Relaxed structures from a DFT study of Ag on Pd's site beside a vacancy of Se in free-standing monolayer PdSe2 (pentagonal)

They can include metastable forms and reference structures, such as a clean host or a free molecule. Learned potentials proposed many of the starting structures, and made any amorphous part.

A slab (AgPd23Se47, net moment 1 μB), relaxed in HSE06:
71
Lattice="17.0428 11.6918 0 -17.0428 11.6918 0 0 0 17" pbc="T T F"
Se -14.279 10.061 7.558
Se -12.551 13.153 7.594
Se -8.518 10.147 7.688
Se -2.827 10.15 7.749
Se -6.917 13.087 7.71
Se -6.911 7.193 7.799
Se -1.222 7.196 7.814
Se 10.1 7.266 7.82
Se 14.14 10.194 7.813
Se -1.217 13.111 7.817
Se -8.52 16.036 7.752
Se -2.828 16.041 7.762
Se 4.404 18.889 7.785
Se -2.795 4.2 7.905
Se 2.788 4.3 7.925
Se 4.41 7.242 7.912
Se 2.826 10.165 7.935
Se 8.506 10.175 7.902
Se 4.424 13.086 7.939
Se 10.126 13.074 7.914
Se 2.821 16.021 7.92
Se 8.54 15.987 7.891
Se -1.232 19.043 7.864
Se -0.994 1.079 8.161
Ag -15.063 12.386 8.292
Pd -12.026 9.467 8.367
Pd -9.148 12.389 8.403
Pd 5.06 3.624 8.503
Pd -9.145 6.548 8.54
Pd -3.44 6.494 8.527
Pd -6.304 9.451 8.462
Pd -3.454 12.394 8.474
Pd -6.3 15.319 8.465
Pd -3.459 18.27 8.533
Pd -0.673 21.296 8.491
Pd 2.194 6.535 8.649
Pd 7.892 6.548 8.567
Pd -0.636 9.452 8.557
Pd 10.731 9.476 8.613
Pd 5.05 15.326 8.642
Pd 10.763 15.294 8.645
Pd -0.634 15.359 8.572
Pd 2.184 18.274 8.601
Pd -0.592 3.526 8.694
Pd 5.048 9.468 8.66
Pd 13.651 12.337 8.732
Pd 2.196 12.401 8.656
Pd 7.897 12.398 8.656
Se -11.409 11.71 9.058
Se -9.809 8.81 9.158
Se -4.085 8.754 9.198
Se -5.681 11.691 9.177
Se -9.751 14.609 9.18
Se -4.084 14.628 9.2
Se -5.675 17.539 9.232
Se 1.568 20.573 9.205
Se -5.656 5.849 9.307
Se -0.038 5.812 9.333
Se 5.683 5.83 9.327
Se -0.043 11.696 9.316
Se -0.03 17.611 9.336
Se 5.677 17.579 9.301
Se -4.088 20.474 9.308
Se -4.046 2.907 9.431
Se 1.602 2.915 9.442
Se 1.557 8.768 9.374
Se 7.277 8.765 9.361
Se 5.677 11.701 9.399
Se 11.38 11.694 9.371
Se 1.559 14.643 9.378
Se 7.276 14.638 9.375

A slab (AgPd23Se47, charge -1), relaxed in r2SCAN+rVV10:
71
Lattice="16.9274 11.692 0 -16.9274 11.692 0 0 0 18" pbc="T T F"
Se -12.294 13.105 7.998
Se -1.27 1.355 8.282
Se 2.799 4.22 8.252
Se 4.431 7.213 8.297
Se 2.808 10.155 8.324
Se 14.083 10.227 8.302
Se -1.221 13.086 8.344
Se -8.46 16.013 8.332
Se -2.833 16.022 8.331
Se -2.882 4.301 8.404
Se -1.253 7.219 8.36
Se 10.053 7.267 8.358
Se -8.472 10.17 8.414
Se -2.851 10.155 8.382
Se 8.451 10.185 8.431
Se -14.171 10.259 8.396
Se -6.845 13.093 8.363
Se 4.427 13.094 8.392
Se 2.818 16.018 8.382
Se -1.235 18.981 8.371
Se 4.384 18.988 8.449
Se -6.881 7.242 8.491
Se 10.06 13.098 8.499
Se 8.455 16.023 8.504
Ag -16.071 11.906 8.845
Pd -0.647 3.597 9.042
Pd 5.053 3.605 8.98
Pd 2.213 6.483 9.014
Pd -0.605 21.23 8.964
Pd 7.842 6.544 9.101
Pd -0.626 9.45 9.093
Pd 5.012 9.449 9.096
Pd -9.061 12.413 9.123
Pd -3.429 12.398 9.125
Pd 2.203 12.382 9.106
Pd -6.246 15.329 9.104
Pd -0.624 15.324 9.096
Pd 2.171 18.243 9.136
Pd -3.439 18.26 9.095
Pd -3.45 6.539 9.182
Pd -9.108 6.57 9.225
Pd -6.262 9.478 9.198
Pd 10.67 9.482 9.159
Pd -11.942 9.554 9.168
Pd 7.834 12.398 9.217
Pd 13.502 12.38 9.215
Pd 5.016 15.322 9.176
Pd 10.667 15.318 9.266
Se 1.555 2.773 9.687
Se -11.355 11.833 9.74
Se 0.023 5.783 9.797
Se 5.611 5.825 9.832
Se 1.594 8.716 9.797
Se -0.007 11.678 9.848
Se -4.017 20.492 9.835
Se 1.541 20.486 9.815
Se -9.74 8.823 9.916
Se -4.037 8.783 9.936
Se 7.211 8.751 9.888
Se -5.641 11.722 9.904
Se 5.604 11.672 9.907
Se -9.684 14.649 9.855
Se -4.031 14.638 9.867
Se 1.585 14.612 9.867
Se -5.652 17.56 9.854
Se -0.038 17.555 9.878
Se 5.596 17.564 9.941
Se -4.02 2.93 9.991
Se -5.645 5.857 10.002
Se 11.285 11.686 9.984
Se 7.212 14.622 9.986

A slab (AgPd23Se47, charge -1), relaxed in r2SCAN+rVV10:
71
Lattice="16.9274 11.692 0 -16.9274 11.692 0 0 0 18" pbc="T T F"
Se -14.135 9.874 7.854
Se -12.641 13.248 8.1
Se -8.458 10.151 8.248
Se 4.413 18.828 8.212
Se -6.906 13.113 8.336
Se 2.812 15.958 8.337
Se -1.214 18.956 8.345
Se -6.829 7.226 8.392
Se 10.002 7.247 8.407
Se 8.44 10.146 8.432
Se 2.776 10.16 8.423
Se 14.145 10.206 8.385
Se -1.234 13.09 8.436
Se 4.418 13.063 8.371
Se 10.088 13.085 8.423
Se -8.535 16.029 8.358
Se -2.834 16.018 8.368
Se 8.506 15.991 8.408
Se -1.084 1.428 8.501
Se 4.339 7.182 8.451
Se -2.815 10.166 8.474
Se -2.653 4.322 8.635
Se -1.184 7.26 8.62
Se 2.34 4.191 8.824
Pd -11.923 9.402 8.779
Pd -9.162 12.386 8.929
Ag -14.798 12.318 8.957
Pd -9.063 6.541 9.088
Pd 4.997 9.442 9.148
Pd -6.271 9.475 9.118
Pd 10.67 9.468 9.148
Pd -6.311 15.33 9.12
Pd -0.625 15.332 9.149
Pd 5.041 15.288 9.108
Pd 2.204 18.196 9.051
Pd -3.439 18.253 9.1
Pd -0.574 21.18 9.127
Pd 4.803 3.61 9.215
Pd -0.36 3.724 9.173
Pd 7.786 6.528 9.185
Pd -3.464 12.404 9.164
Pd 2.206 12.403 9.166
Pd 7.86 12.383 9.168
Pd 13.553 12.427 9.179
Pd 10.722 15.31 9.19
Pd -3.399 6.55 9.295
Pd 2.15 6.594 9.322
Pd -0.61 9.507 9.302
Se -11.435 11.682 9.468
Se -9.75 8.795 9.723
Se -9.853 14.577 9.726
Se 1.711 20.492 9.671
Se 5.642 17.535 9.814
Se 7.195 8.754 9.937
Se -5.704 11.718 9.863
Se 5.632 11.677 9.886
Se 11.33 11.688 9.901
Se -4.087 14.642 9.872
Se 1.601 14.638 9.904
Se 7.246 14.613 9.903
Se -5.659 17.553 9.874
Se 0 17.57 9.865
Se -4.025 20.48 9.861
Se -3.999 2.914 10.016
Se -5.642 5.848 9.952
Se 5.549 5.833 9.986
Se -4.08 8.793 9.961
Se 1.626 8.85 10.048
Se -0.001 11.748 9.982
Se 0.034 5.87 10.146
Se 16.907 11.69 10.074

A slab (AgPd23Se47, charge -1), relaxed in r2SCAN+rVV10:
71
Lattice="16.9274 11.692 0 -16.9274 11.692 0 0 0 18" pbc="T T F"
Se -12.232 13.256 7.768
Se -14.212 10.068 8.087
Se -8.425 10.145 8.225
Se -6.797 13.108 8.285
Se -6.85 7.183 8.447
Se -2.79 10.144 8.421
Se -8.433 16.061 8.356
Se 4.341 18.903 8.446
Se 2.778 4.272 8.461
Se -1.195 7.163 8.495
Se 10.046 7.288 8.52
Se 13.961 10.229 8.54
Se -1.17 13.127 8.538
Se -2.79 16.072 8.471
Se -2.781 4.156 8.638
Se 4.415 7.245 8.57
Se 8.46 15.983 8.607
Se -1.233 19.097 8.597
Se 2.794 10.169 8.658
Se 8.413 10.184 8.656
Ag -14.67 12.459 8.73
Se 4.391 13.1 8.704
Se 10.037 13.066 8.687
Se 2.777 16.04 8.675
Pd -11.948 9.499 8.889
Pd -9.035 12.393 8.925
Se -1.078 0.942 8.961
Pd 5.077 3.634 9.001
Pd -6.244 9.446 9.092
Pd -6.231 15.327 9.12
Pd -3.403 6.469 9.238
Pd -9.089 6.566 9.203
Pd -3.408 12.391 9.162
Pd -0.708 21.386 9.177
Pd 2.205 6.492 9.27
Pd 7.843 6.541 9.256
Pd -0.621 9.422 9.27
Pd -0.621 15.379 9.331
Pd -3.445 18.286 9.28
Pd 2.138 18.316 9.326
Pd -0.566 3.423 9.369
Pd 5.003 9.459 9.402
Pd 10.625 9.478 9.396
Se -11.351 11.793 9.42
Pd 2.173 12.399 9.426
Pd 7.809 12.403 9.437
Pd 5.005 15.345 9.401
Pd 10.673 15.294 9.395
Pd 13.467 12.334 9.528
Se -9.745 8.857 9.737
Se -5.646 11.688 9.824
Se -9.655 14.588 9.769
Se 1.564 20.664 9.842
Se -4.046 8.742 9.896
Se -4.038 14.621 9.912
Se 1.677 2.829 10.041
Se 0.008 5.706 9.98
Se 5.635 5.784 10.008
Se -5.627 5.853 10.027
Se -5.657 17.529 9.969
Se 5.626 17.621 10.011
Se 1.559 8.705 10.094
Se 7.216 8.73 10.126
Se -0.058 11.665 10.074
Se -0.054 17.648 10.11
Se -4.075 20.473 10.096
Se -4.031 2.907 10.227
Se 5.604 11.687 10.204
Se 11.216 11.688 10.232
Se 1.553 14.645 10.176
Se 7.221 14.654 10.159

A slab (AgPd23Se47, charge -1, net moment 2 μB), relaxed in r2SCAN+rVV10:
71
Lattice="16.9274 11.692 0 -16.9274 11.692 0 0 0 18" pbc="T T F"
Se -12.526 13.165 8.022
Se 10.038 7.251 8.097
Se -14.235 10.091 8.082
Se -8.489 10.152 8.083
Se -2.828 10.153 8.141
Se 14.168 10.272 8.067
Se -6.884 13.085 8.079
Se -8.491 16.03 8.098
Se -2.809 15.995 8.091
Se -1.215 18.899 8.096
Se -6.865 7.216 8.18
Se -1.2 7.23 8.229
Se 8.45 10.188 8.188
Se -1.215 13.077 8.157
Se 10.084 13.094 8.219
Se 8.473 16.004 8.231
Se 4.359 18.918 8.175
Se -2.782 4.265 8.271
Se 4.379 7.236 8.279
Se 2.803 10.165 8.266
Se 4.409 13.091 8.257
Se 2.797 16.007 8.251
Se 2.72 4.311 8.396
Se -0.944 1.292 8.584
Pd -11.961 9.486 8.823
Ag -15.05 12.418 8.804
Pd -9.111 12.391 8.807
Pd -6.276 15.319 8.834
Pd -3.439 18.224 8.803
Pd -0.617 21.142 8.814
Pd 5 3.632 8.936
Pd -3.426 6.529 8.946
Pd -9.09 6.553 8.931
Pd 7.839 6.552 8.907
Pd -6.277 9.465 8.88
Pd 10.687 9.472 8.854
Pd -3.45 12.386 8.869
Pd -0.622 15.304 8.936
Pd -0.633 9.478 8.964
Pd 5.025 9.468 9.003
Pd 2.192 12.397 9.008
Pd 7.862 12.402 8.985
Pd 5.023 15.321 8.993
Pd 10.693 15.304 8.999
Pd 2.163 18.238 8.997
Pd 2.177 6.569 9.099
Pd 13.617 12.381 9.076
Pd -0.61 3.66 9.157
Se -11.367 11.731 9.511
Se -3.998 20.478 9.508
Se -9.74 8.804 9.602
Se -5.674 11.703 9.606
Se -9.691 14.611 9.595
Se -4.066 14.622 9.599
Se -5.655 17.548 9.587
Se -5.634 5.85 9.716
Se 5.647 5.842 9.74
Se -4.063 8.776 9.65
Se 7.258 8.773 9.703
Se -0.044 11.709 9.721
Se 5.649 11.697 9.749
Se 11.351 11.668 9.657
Se 7.246 14.631 9.748
Se -0.069 17.544 9.695
Se 5.621 17.57 9.697
Se 1.552 20.506 9.708
Se -4.01 2.925 9.806
Se 1.567 8.808 9.795
Se 1.574 14.623 9.759
Se -0.054 5.918 9.861
Se 1.546 2.959 9.978

A slab (AgPd23Se47, charge -1), relaxed in HSE06:
71
Lattice="17.0428 11.6918 0 -17.0428 11.6918 0 0 0 17" pbc="T T F"
Se -12.406 13.135 7.498
Se 2.813 4.227 7.816
Se -1.262 1.324 7.866
Se -2.887 4.289 7.907
Se -1.264 7.221 7.864
Se 4.457 7.217 7.874
Se 10.116 7.264 7.945
Se -14.279 10.208 7.906
Se -8.524 10.164 7.882
Se -2.857 10.16 7.885
Se 2.84 10.154 7.892
Se 14.184 10.207 7.89
Se -6.899 13.103 7.878
Se -1.236 13.095 7.897
Se -8.506 16.02 7.892
Se -2.843 16.028 7.913
Se 2.842 16.004 7.943
Se -6.941 7.233 7.962
Se 8.517 10.174 8.011
Se 4.446 13.085 7.962
Se 10.117 13.081 8.04
Se 8.517 16.01 8.014
Se -1.246 18.983 7.97
Se 4.396 18.966 7.969
Ag -16.107 11.948 8.408
Pd 5.081 3.611 8.499
Pd 2.225 6.494 8.545
Pd -0.655 3.594 8.566
Pd -3.473 6.537 8.643
Pd -12.028 9.542 8.629
Pd -6.31 9.474 8.648
Pd -0.635 9.453 8.594
Pd -9.126 12.405 8.586
Pd -3.455 12.397 8.628
Pd 2.215 12.381 8.649
Pd -6.289 15.33 8.639
Pd -0.613 21.225 8.55
Pd 7.897 6.545 8.66
Pd -9.169 6.568 8.695
Pd 5.047 9.453 8.654
Pd 10.742 9.482 8.724
Pd 13.596 12.376 8.748
Pd -0.63 15.328 8.65
Pd 5.051 15.32 8.704
Pd 2.186 18.232 8.676
Pd -3.461 18.264 8.669
Pd 7.888 12.396 8.754
Pd 10.738 15.315 8.752
Se -11.42 11.824 9.173
Se 1.548 2.838 9.265
Se 0.017 5.798 9.275
Se 1.581 8.724 9.305
Se -0.006 11.679 9.35
Se -9.769 14.629 9.331
Se 1.558 20.473 9.34
Se 5.662 5.827 9.361
Se -5.677 5.864 9.436
Se -9.811 8.828 9.35
Se -4.084 8.782 9.373
Se 7.249 8.754 9.428
Se -5.677 11.712 9.356
Se 5.657 11.68 9.437
Se -4.074 14.628 9.379
Se 1.585 14.612 9.392
Se -5.679 17.558 9.392
Se -0.022 17.557 9.422
Se 5.654 17.571 9.421
Se -4.058 20.496 9.392
Se -4.06 2.943 9.462
Se 11.369 11.698 9.502
Se 7.259 14.632 9.477

A slab (AgPd23Se47, charge -2, net moment 1 μB), relaxed in r2SCAN+rVV10:
71
Lattice="16.9274 11.692 0 -16.9274 11.692 0 0 0 18" pbc="T T F"
Se -12.297 13.141 7.959
Se -1.28 1.413 8.193
Se 2.814 4.268 8.207
Se 14.122 10.243 8.233
Se 4.441 7.237 8.317
Se -1.257 18.883 8.332
Se -2.903 4.352 8.363
Se 10.06 7.245 8.374
Se -1.257 7.254 8.405
Se -14.156 10.217 8.365
Se 2.801 10.17 8.397
Se 8.446 10.192 8.426
Se -6.831 13.094 8.44
Se -8.449 16.011 8.374
Se -2.83 15.985 8.436
Se -6.881 7.254 8.539
Se -8.464 10.166 8.458
Se -2.857 10.165 8.506
Se -1.232 13.069 8.475
Se 4.414 13.098 8.462
Se 10.049 13.103 8.48
Se 2.807 16.008 8.46
Se 8.442 16.032 8.521
Se 4.37 18.973 8.456
Ag -16.101 11.855 8.752
Pd -0.606 21.16 8.913
Pd -0.662 3.642 8.957
Pd 5.049 3.624 8.968
Pd 2.222 6.505 9.022
Pd 7.843 6.547 9.119
Pd -11.93 9.54 9.139
Pd 5.016 9.461 9.137
Pd 10.674 9.477 9.118
Pd -9.068 12.413 9.136
Pd 13.501 12.4 9.129
Pd -3.455 18.229 9.113
Pd -3.454 6.557 9.221
Pd -0.625 9.459 9.193
Pd 2.201 12.386 9.205
Pd 7.835 12.402 9.231
Pd -6.252 15.332 9.193
Pd -0.618 15.301 9.213
Pd 5.016 15.323 9.232
Pd 2.163 18.243 9.184
Pd -9.108 6.573 9.262
Pd -6.265 9.482 9.278
Pd -3.443 12.395 9.259
Pd 10.662 15.32 9.252
Se 1.522 2.761 9.539
Se -11.377 11.835 9.689
Se 0.033 5.783 9.794
Se 5.61 5.834 9.846
Se -3.997 20.504 9.76
Se 1.542 20.507 9.831
Se -4.015 2.934 9.931
Se 1.6 8.712 9.863
Se 7.223 8.757 9.897
Se 11.312 11.677 9.929
Se -9.708 14.643 9.867
Se -5.669 17.576 9.926
Se -0.057 17.555 9.916
Se -5.644 5.843 10.023
Se -9.739 8.823 9.96
Se -4.048 8.78 10.041
Se -5.664 11.719 10.007
Se 0 11.673 9.973
Se 5.617 11.676 9.957
Se -4.05 14.637 9.993
Se 1.596 14.615 9.976
Se 7.222 14.625 10.014
Se 5.59 17.574 9.972

A slab (AgPd23Se47, charge -2, net moment 1 μB), relaxed in r2SCAN+rVV10:
71
Lattice="16.9274 11.692 0 -16.9274 11.692 0 0 0 18" pbc="T T F"
Se -14.142 9.939 7.832
Se -8.45 10.158 8.107
Se -12.62 13.306 8.085
Se 4.397 18.855 8.116
Se -6.871 13.123 8.24
Se -6.838 7.231 8.26
Se -8.501 16.033 8.337
Se -2.819 16.021 8.321
Se 2.802 15.957 8.266
Se 8.471 15.989 8.283
Se -1.211 18.956 8.298
Se 10.022 7.252 8.377
Se 8.432 10.142 8.428
Se -2.815 10.155 8.403
Se 14.154 10.208 8.387
Se 4.417 13.045 8.352
Se -1.214 13.085 8.384
Se 10.07 13.069 8.357
Se -1.111 1.411 8.471
Se -2.744 4.355 8.464
Se 4.348 7.169 8.543
Se 2.773 10.136 8.455
Se -1.175 7.232 8.607
Pd -11.917 9.427 8.695
Pd -9.118 12.386 8.847
Pd -9.077 6.548 8.953
Pd -6.275 9.477 9.001
Ag -14.795 12.422 8.971
Pd 5.029 15.292 9.034
Pd 2.204 18.204 8.976
Pd -0.475 3.693 9.133
Se 2.472 4.149 9.139
Pd 10.67 9.471 9.13
Pd -3.448 12.397 9.093
Pd 7.85 12.387 9.133
Pd 13.532 12.43 9.142
Pd -6.274 15.332 9.061
Pd -0.613 15.332 9.098
Pd 10.679 15.309 9.083
Pd -3.43 18.25 9.065
Pd -0.559 21.173 9.105
Pd 7.819 6.528 9.184
Pd -3.439 6.56 9.2
Pd 4.993 9.438 9.197
Pd 2.206 12.394 9.151
Pd 4.915 3.618 9.259
Pd -0.626 9.495 9.264
Pd 2.171 6.564 9.418
Se -11.399 11.695 9.398
Se -9.733 8.806 9.594
Se 1.731 20.496 9.628
Se -9.744 14.552 9.737
Se 5.636 17.551 9.703
Se -5.682 5.857 9.84
Se -5.695 11.709 9.766
Se -4.061 14.63 9.82
Se 7.238 14.634 9.821
Se -5.643 17.548 9.84
Se 0.009 17.571 9.811
Se -4.027 20.473 9.841
Se -4.034 2.952 9.887
Se 7.207 8.749 9.947
Se -4.1 8.8 9.889
Se -0.007 11.738 9.946
Se 5.633 11.693 9.897
Se 11.308 11.701 9.868
Se 1.609 14.641 9.854
Se 5.617 5.822 10.039
Se 16.906 11.681 10.037
Se 1.581 8.824 10.061
Se 0.016 5.829 10.168

A slab (AgPd23Se47, charge -2, net moment 1 μB), relaxed in r2SCAN+rVV10:
71
Lattice="16.9274 11.692 0 -16.9274 11.692 0 0 0 18" pbc="T T F"
Se -12.337 13.245 7.781
Se -14.231 10.086 8.159
Se -8.434 10.143 8.182
Se -6.812 13.102 8.222
Se -8.442 16.053 8.248
Se 4.34 18.913 8.349
Se -6.842 7.197 8.419
Se 4.412 7.243 8.422
Se 10.055 7.27 8.355
Se -2.82 10.144 8.387
Se 14.095 10.328 8.438
Se -1.202 13.092 8.419
Se -2.794 16.033 8.372
Se -1.243 18.979 8.437
Se 2.738 4.285 8.458
Se -1.213 7.194 8.474
Se 2.796 10.17 8.485
Se 8.434 10.199 8.477
Se 4.404 13.096 8.526
Se 2.786 16.012 8.504
Se 8.471 15.996 8.507
Se 10.062 13.085 8.578
Se -2.792 4.205 8.656
Pd 5.046 3.644 8.944
Pd -11.949 9.502 8.862
Pd -9.057 12.395 8.858
Ag -14.797 12.45 8.866
Pd -6.248 15.328 9.038
Pd 7.845 6.55 9.106
Pd -9.088 6.565 9.133
Pd -6.257 9.461 9.073
Pd -3.434 12.387 9.108
Pd -3.453 18.248 9.127
Pd -0.643 21.234 9.107
Se -1.034 1.138 9.2
Pd -3.419 6.503 9.248
Pd 2.213 6.538 9.206
Pd -0.628 9.45 9.195
Pd 5.012 9.462 9.224
Pd 10.651 9.474 9.192
Pd -0.614 15.324 9.209
Pd 5.013 15.332 9.245
Pd 2.151 18.261 9.217
Pd 2.187 12.395 9.258
Pd 7.825 12.407 9.285
Pd 10.669 15.304 9.339
Pd -0.591 3.559 9.434
Se -11.366 11.797 9.392
Pd 13.499 12.383 9.522
Se -9.744 8.847 9.697
Se -9.675 14.598 9.674
Se -5.671 11.706 9.79
Se -4.057 14.621 9.844
Se 5.639 5.813 9.885
Se 7.229 8.747 9.946
Se -4.061 8.774 9.9
Se -5.677 17.544 9.858
Se 5.617 17.601 9.895
Se -4.036 20.483 9.866
Se 1.585 20.562 9.858
Se 0.023 5.835 10.012
Se -5.643 5.859 10.01
Se 1.578 8.756 9.979
Se -0.039 11.684 9.96
Se 5.614 11.684 10.027
Se 1.578 14.625 10.023
Se 7.22 14.645 10.028
Se -0.057 17.571 9.97
Se 1.648 2.909 10.104
Se 11.239 11.655 10.085
Se -4.062 2.929 10.219

A slab (AgPd23Se47, charge +1), relaxed in HSE06:
71
Lattice="17.0428 11.6918 0 -17.0428 11.6918 0 0 0 17" pbc="T T F"
Se -1.189 1.462 7.638
Se -12.473 13.14 7.635
Se -14.22 10.145 7.747
Se 14.216 10.168 7.72
Se 4.44 18.916 7.749
Se -2.769 4.329 7.828
Se -6.907 7.241 7.784
Se -1.238 7.249 7.818
Se 4.379 7.15 7.834
Se 10.068 7.249 7.815
Se 2.827 10.125 7.769
Se 8.505 10.147 7.795
Se -8.515 10.183 7.771
Se -2.825 10.177 7.847
Se -6.933 13.099 7.78
Se -1.24 13.09 7.847
Se 4.421 13.076 7.761
Se 10.122 13.094 7.761
Se -2.838 16.023 7.805
Se 2.819 16.014 7.802
Se 8.536 16.007 7.783
Se -8.557 16.051 7.76
Se -1.229 18.97 7.829
Se 2.13 3.523 8.196
Pd -0.471 3.715 8.338
Pd 13.62 12.417 8.426
Ag -14.769 12.579 8.362
Pd -9.137 6.551 8.501
Pd -3.448 6.554 8.55
Pd 5.041 9.43 8.497
Pd -11.996 9.476 8.457
Pd -6.305 9.481 8.526
Pd 10.739 9.483 8.51
Pd -9.168 12.42 8.482
Pd 2.212 12.371 8.535
Pd 7.899 12.387 8.504
Pd -6.336 15.333 8.516
Pd 5.052 15.313 8.503
Pd 10.765 15.321 8.509
Pd -3.464 18.264 8.522
Pd 2.218 18.259 8.536
Pd -0.609 21.229 8.523
Pd 4.932 3.595 8.603
Pd 2.17 6.461 8.607
Pd 7.849 6.549 8.576
Pd -0.608 9.462 8.566
Pd -3.471 12.41 8.561
Pd -0.622 15.328 8.566
Se -0.009 0.141 9.174
Se -4.048 2.923 9.24
Se 1.624 8.712 9.25
Se -9.781 8.787 9.211
Se -11.382 11.709 9.177
Se 5.67 11.676 9.211
Se 11.407 11.72 9.199
Se 7.275 14.62 9.239
Se -9.847 14.666 9.171
Se 5.685 17.547 9.233
Se -4.071 20.506 9.225
Se -5.674 5.857 9.265
Se -0.043 5.852 9.314
Se -4.094 8.782 9.281
Se 7.257 8.79 9.294
Se -5.702 11.719 9.269
Se 0.003 11.699 9.318
Se 1.603 14.615 9.28
Se -4.111 14.651 9.262
Se -5.691 17.563 9.254
Se 0.005 17.572 9.298
Se 1.601 20.515 9.271
Se 5.599 5.843 9.365

A slab (AgPd23Se47, net moment 1 μB), relaxed in HSE06:
71
Lattice="17.0428 11.6918 0 -17.0428 11.6918 0 0 0 17" pbc="T T F"
Se -12.612 13.15 7.609
Se -14.227 10.064 7.666
Se 2.811 10.148 7.738
Se -8.513 10.161 7.722
Se 4.436 13.076 7.719
Se 4.443 18.878 7.714
Se -1.141 1.404 7.768
Se -6.896 7.223 7.775
Se 4.363 7.163 7.788
Se 10.071 7.235 7.792
Se 8.507 10.133 7.769
Se -2.834 10.169 7.812
Se 14.232 10.161 7.773
Se -6.948 13.094 7.763
Se -1.252 13.091 7.804
Se 10.14 13.082 7.759
Se -8.571 16.012 7.758
Se -2.849 16.015 7.789
Se 2.832 15.997 7.759
Se 8.561 15.994 7.777
Se -1.234 18.959 7.817
Se -2.691 4.311 7.909
Se -1.219 7.248 7.883
Se 2.399 4.109 8.096
Pd -0.399 3.7 8.421
Pd -11.998 9.438 8.381
Pd -9.186 12.394 8.43
Pd -9.125 6.536 8.485
Pd 7.843 6.526 8.531
Pd 5.029 9.434 8.454
Pd -6.305 9.467 8.499
Pd 10.735 9.467 8.5
Pd -3.479 12.401 8.528
Pd 2.222 12.392 8.483
Pd 7.908 12.376 8.479
Pd 13.627 12.409 8.476
Ag -14.87 12.532 8.518
Pd -6.343 15.321 8.51
Pd -0.628 15.324 8.53
Pd 5.066 15.301 8.472
Pd 10.788 15.309 8.51
Pd -3.468 18.249 8.517
Pd 2.223 18.226 8.507
Pd 4.881 3.59 8.571
Pd -3.427 6.541 8.579
Pd 2.158 6.531 8.605
Pd -0.615 9.487 8.574
Pd -0.607 21.191 8.581
Se -11.425 11.7 9.072
Se -9.785 8.779 9.165
Se 7.234 8.763 9.24
Se -5.708 11.706 9.237
Se 5.675 11.673 9.172
Se 11.403 11.701 9.207
Se -9.878 14.618 9.154
Se -4.115 14.636 9.245
Se 1.603 14.62 9.24
Se 7.283 14.604 9.215
Se 5.695 17.53 9.209
Se -5.7 17.551 9.241
Se -4.084 20.484 9.237
Se 1.633 20.478 9.244
Se -4.03 2.912 9.275
Se -5.663 5.844 9.264
Se 5.596 5.835 9.294
Se -4.093 8.78 9.263
Se 1.618 8.804 9.279
Se 0.014 11.721 9.271
Se 0.008 17.553 9.269
Se -0.073 0.067 9.391
Se 0.005 5.856 9.364

A slab (AgPd23Se47, net moment 1 μB), relaxed in HSE06:
71
Lattice="17.0428 11.6918 0 -17.0428 11.6918 0 0 0 17" pbc="T T F"
Se -12.618 13.154 7.603
Se -14.233 10.061 7.65
Se 2.811 10.142 7.739
Se -8.515 10.159 7.702
Se 4.436 13.069 7.718
Se 2.829 15.991 7.741
Se 4.438 18.875 7.691
Se -1.151 1.398 7.786
Se -6.897 7.217 7.767
Se 4.363 7.16 7.797
Se 10.067 7.234 7.812
Se 8.506 10.13 7.796
Se -2.837 10.161 7.806
Se 14.223 10.16 7.794
Se -6.952 13.094 7.752
Se -1.257 13.086 7.793
Se 10.139 13.075 7.783
Se -8.575 16.014 7.764
Se -2.855 16.013 7.783
Se 8.56 15.986 7.778
Se -1.242 18.957 7.816
Se -2.695 4.305 7.927
Se -1.223 7.24 7.887
Se 2.402 4.111 8.097
Pd -0.404 3.691 8.438
Pd -12.003 9.435 8.358
Pd -9.189 12.391 8.415
Pd -9.129 6.532 8.471
Pd 7.839 6.524 8.548
Pd 5.026 9.43 8.466
Pd -6.309 9.464 8.486
Pd 10.733 9.463 8.528
Pd -3.483 12.395 8.516
Pd 2.219 12.387 8.476
Pd 7.904 12.373 8.498
Pd 13.622 12.405 8.506
Ag -14.869 12.526 8.519
Pd -6.347 15.317 8.508
Pd -0.632 15.319 8.516
Pd 5.061 15.298 8.461
Pd 10.786 15.305 8.525
Pd -3.473 18.244 8.523
Pd 2.22 18.221 8.487
Pd 4.878 3.589 8.577
Pd -3.43 6.538 8.587
Pd 2.156 6.53 8.607
Pd -0.619 9.483 8.571
Pd -0.612 21.186 8.586
Se -9.79 8.777 9.143
Se -11.428 11.695 9.055
Se -5.714 11.703 9.224
Se 5.668 11.672 9.183
Se 11.398 11.697 9.238
Se -9.881 14.61 9.152
Se -4.118 14.628 9.237
Se 1.599 14.617 9.225
Se 7.275 14.605 9.219
Se 5.688 17.531 9.19
Se 1.633 20.472 9.231
Se -4.034 2.911 9.298
Se -5.67 5.845 9.268
Se 5.591 5.831 9.307
Se -4.099 8.78 9.26
Se 1.614 8.802 9.281
Se 7.228 8.759 9.261
Se 0.009 11.718 9.263
Se -5.702 17.543 9.251
Se 0.007 17.547 9.256
Se -4.086 20.475 9.257
Se -0.07 0.059 9.397
Se 0.003 5.852 9.37
